Relaxed point defects in Ag2CdSiSe3S (Cm)

Each is one defect in a periodic cell, named by the atoms that it adds and removes. Nearby atoms may have rearranged, and its site needn't be the most stable one. Unless it was free, the lattice is the bulk crystal's, which may come from another functional.

Zn in place of one Si atom (Ag12Cd6S6Se18Si5Zn, charge +1, atomic moments summing to 0.8 μB), loosely relaxed in HSE06:
48
Lattice="3.9692 8.1486 -5.9284 4.0808 8.1486 5.9443 8.05 -8.1486 0.016" pbc="T T T"
S 11.832 -0.121 -4.298
S 7.72 4.07 -4.302
Se 8.431 7.759 -3.912
Cd 10.025 4.085 -3.156
Si 10.124 -0.02 -3.038
Si 6.018 4.054 -3.046
Cd 6.059 -0.063 -2.936
Cd 5.952 8.057 -2.908
Se 9.624 6.567 -2.226
Se 13.869 5.914 -1.856
Se 1.861 1.817 -1.721
Se 10.09 1.846 -1.75
Se 6.005 -2.324 -1.563
Se 10.019 -1.792 -1.628
Se 6.02 2.247 -1.642
Se 5.943 5.781 -1.566
Se 5.934 10.38 -1.598
Se 10.114 10.247 -1.427
Ag 3.847 2.497 -0.25
Ag 8.08 2.229 -0.054
Ag 8.099 6.338 -0.12
Ag 7.686 14.296 -0.086
Ag 7.911 -6.371 0.044
Ag 7.973 10.01 0
Ag 3.897 -2.053 0.077
Ag 7.971 -1.937 0.088
Ag 11.906 1.999 0.099
Ag 3.87 5.66 0.054
Ag 12.18 10.288 0.087
Ag 12.537 5.882 0.297
S 8.246 0.164 1.293
Se 8.354 -4.166 1.41
Se 4.518 7.963 1.355
Se 8.334 4.254 1.528
Se 12.367 8.123 1.55
Se 8.307 12.22 1.486
S 11.841 3.965 1.664
S 7.947 8.133 1.679
S 3.868 3.872 1.773
Cd 10.317 0.075 2.648
Zn 6.743 0.547 2.859
Si 2.047 3.974 2.869
Si 10.13 4.094 2.916
Cd 14.13 4.117 2.919
Si 6.196 8.148 2.876
Cd 6.167 4.249 3.073
Se 10.079 2.223 4.224
Se 5.999 6.482 4.405

Zn in place of one Si atom (Ag12Cd6S6Se18Si5Zn), loosely relaxed in HSE06:
48
Lattice="3.9692 8.1486 -5.9284 4.0808 8.1486 5.9443 8.05 -8.1486 0.016" pbc="T T T"
S 11.828 -0.126 -4.303
S 7.727 4.056 -4.312
Cd 10.033 4.106 -3.17
Si 6.032 4.045 -3.05
Cd 6.066 -0.065 -2.952
Si 10.122 -0.005 -3.037
Cd 5.961 8.072 -2.93
Se 9.611 6.574 -2.23
Se 10.078 1.869 -1.771
Se 13.893 5.916 -1.843
Se 1.883 1.819 -1.72
Se 5.983 -2.31 -1.565
Se 10.034 -1.777 -1.626
Se 6.04 2.242 -1.645
Se 5.939 5.781 -1.583
Se 5.895 10.388 -1.607
Se 10.045 10.25 -1.435
Ag 3.871 2.546 -0.266
Ag 8.091 6.306 -0.125
Ag 7.714 14.265 -0.066
Ag 8.098 2.188 -0.029
Ag 7.906 9.973 0.008
Ag 7.952 -6.353 0.066
Ag 3.854 -2.066 0.082
Ag 7.972 -1.955 0.057
Ag 11.883 2.016 0.097
Ag 3.887 5.679 0.072
Ag 12.124 10.272 0.056
Ag 12.556 5.871 0.315
S 8.221 0.129 1.323
Se 8.365 -4.153 1.412
Se 4.501 7.986 1.365
Se 8.366 4.244 1.52
Se 12.374 8.134 1.535
Se 8.313 12.185 1.49
S 11.861 3.967 1.679
S 7.941 8.117 1.674
S 3.868 3.883 1.779
Se 4.456 -0.392 1.99
Cd 10.293 0.103 2.668
Zn 6.747 0.57 2.892
Si 2.044 3.977 2.875
Si 10.147 4.087 2.936
Si 6.195 8.155 2.873
Cd 6.098 12.281 2.912
Cd 6.198 4.219 3.066
Se 10.114 2.237 4.248
Se 5.989 6.474 4.378

Zn in place of one Si atom (Ag12Cd6S6Se18Si5Zn, charge -1, atomic moments summing to 0.8 μB), relaxed in HSE06:
48
Lattice="3.9692 8.1486 -5.9284 4.0808 8.1486 5.9443 8.05 -8.1486 0.016" pbc="T T T"
S 11.831 -0.005 -4.319
S 7.841 4.101 -4.247
Si 10.115 -0.011 -3.075
Cd 6.092 8.139 -3.136
Si 6.105 4.094 -3.032
Cd 10.101 4.12 -2.919
Se 6.021 -2.296 -1.663
Se 10.065 -1.813 -1.694
Se 1.948 1.811 -1.7
Se 10.08 1.775 -1.682
Se 6.012 2.285 -1.658
Se 6.016 5.902 -1.653
Se 6.03 10.408 -1.686
Se 14.042 5.878 -1.645
Se 10.026 6.274 -1.534
Se 10.018 10.019 -1.543
Ag 7.979 -6.213 0.033
Ag 3.946 -2.163 0.001
Ag 8.025 -1.923 -0.004
Ag 8.033 1.926 -0.012
Ag 3.932 2.178 -0.015
Ag 12.051 2.152 0.013
Ag 3.978 5.974 0.011
Ag 8.003 10.084 0.049
Ag 7.986 14.394 -0.016
Ag 11.981 5.959 0.071
Ag 8.01 6.214 0.058
Ag 11.978 10.382 0.051
Se 4.218 0.011 1.344
Se 8.356 -4.066 1.51
S 8.012 0.001 1.508
Se 8.343 4.047 1.524
Se 4.345 8.146 1.468
Se 12.384 8.161 1.488
Se 8.383 12.259 1.503
S 3.841 4.082 1.634
S 11.891 4.037 1.669
S 7.855 8.155 1.651
Zn 6.131 -0.008 2.827
Cd 10.099 -0.015 2.83
Si 10.159 4.042 2.907
Si 2.125 4.084 2.882
Si 6.125 8.147 2.881
Cd 10.132 8.145 2.923
Cd 6.118 12.211 2.884
Cd 6.087 4.018 2.984
Se 6.051 6.344 4.241
Se 10.075 2.243 4.287

Zn in place of one Si atom (Ag12Cd6S6Se18Si5Zn, charge -2), relaxed in HSE06:
48
Lattice="3.9692 8.1486 -5.9284 4.0808 8.1486 5.9443 8.05 -8.1486 0.016" pbc="T T T"
S 11.822 -0.016 -4.307
S 7.821 4.092 -4.252
Si 10.103 -0.017 -3.066
Cd 6.084 8.145 -3.12
Si 6.09 4.094 -3.033
Cd 10.084 4.119 -2.93
Se 6.013 -2.291 -1.656
Se 10.054 -1.824 -1.695
Se 1.981 1.812 -1.694
Se 10.058 1.774 -1.692
Se 6.008 2.283 -1.666
Se 5.998 5.895 -1.654
Se 14.076 5.882 -1.659
Se 5.996 10.415 -1.679
Se 10.044 6.245 -1.541
Se 10.032 10.028 -1.536
Ag 8.008 -6.233 0.023
Ag 3.944 -2.151 0.015
Ag 8.019 -1.932 -0.002
Ag 8.024 1.956 -0.006
Ag 3.964 2.157 0.022
Ag 12.016 2.175 0.009
Ag 3.961 5.993 0.014
Ag 12.024 5.958 0.043
Ag 8.01 6.236 0.028
Ag 7.991 10.08 0.02
Ag 12.008 10.365 0.036
Ag 8.019 14.381 -0.011
Se 4.228 0.002 1.388
Se 8.355 -4.088 1.504
S 8.003 0.008 1.486
Se 8.338 4.08 1.539
Se 4.35 8.165 1.471
Se 12.382 8.151 1.49
Se 8.368 12.25 1.509
S 3.832 4.093 1.637
S 7.864 8.164 1.641
S 11.879 4.046 1.675
Cd 10.073 -0.011 2.805
Zn 6.173 -0.013 2.871
Si 10.145 4.047 2.913
Si 2.109 4.074 2.879
Cd 10.129 8.138 2.918
Si 6.139 8.157 2.875
Cd 6.105 12.21 2.88
Cd 6.08 3.998 2.996
Se 6.063 6.354 4.228
Se 10.109 2.241 4.284

Zn in place of one Si atom (Ag12Cd6S6Se18Si5Zn, charge +2), loosely relaxed in HSE06:
48
Lattice="3.9692 8.1486 -5.9284 4.0808 8.1486 5.9443 8.05 -8.1486 0.016" pbc="T T T"
S 11.844 -0.091 -4.291
S 7.738 4.066 -4.291
Se 8.436 7.719 -3.92
Si 6.021 4.064 -3.059
Cd 10.014 4.057 -3.101
Cd 6.055 -0.048 -2.953
Si 10.123 -0.012 -3.049
Cd 5.964 8.06 -2.907
Se 9.595 6.548 -2.199
Se 13.861 5.904 -1.833
Se 9.997 -1.8 -1.653
Se 1.847 1.8 -1.715
Se 10.1 1.811 -1.698
Se 6.043 -2.333 -1.595
Se 6.003 2.262 -1.642
Se 5.924 5.783 -1.555
Se 5.955 10.388 -1.61
Se 10.107 10.204 -1.441
Ag 3.818 2.549 -0.277
Ag 8.056 2.193 -0.063
Ag 8.051 6.326 -0.093
Ag 7.699 14.353 -0.098
Ag 3.97 -2.079 0.039
Ag 3.827 5.672 0.026
Ag 7.981 10.058 0.011
Ag 7.904 -6.344 0.058
Ag 7.971 -1.918 0.078
Ag 11.965 1.983 0.093
Ag 12.158 10.318 0.064
Ag 12.552 5.912 0.335
S 8.28 0.154 1.303
Se 8.322 -4.136 1.433
Se 4.51 7.947 1.375
Se 8.318 4.214 1.532
Se 12.367 8.154 1.548
Se 8.31 12.252 1.474
S 11.843 3.961 1.629
S 7.946 8.141 1.669
S 3.868 3.899 1.767
Cd 10.336 0.062 2.704
Zn 6.724 0.51 2.828
Si 2.053 3.988 2.861
Si 10.141 4.076 2.887
Si 6.204 8.129 2.877
Cd 6.072 12.232 2.876
Cd 6.154 4.228 3.092
Se 10.086 2.239 4.235
Se 6.028 6.47 4.426
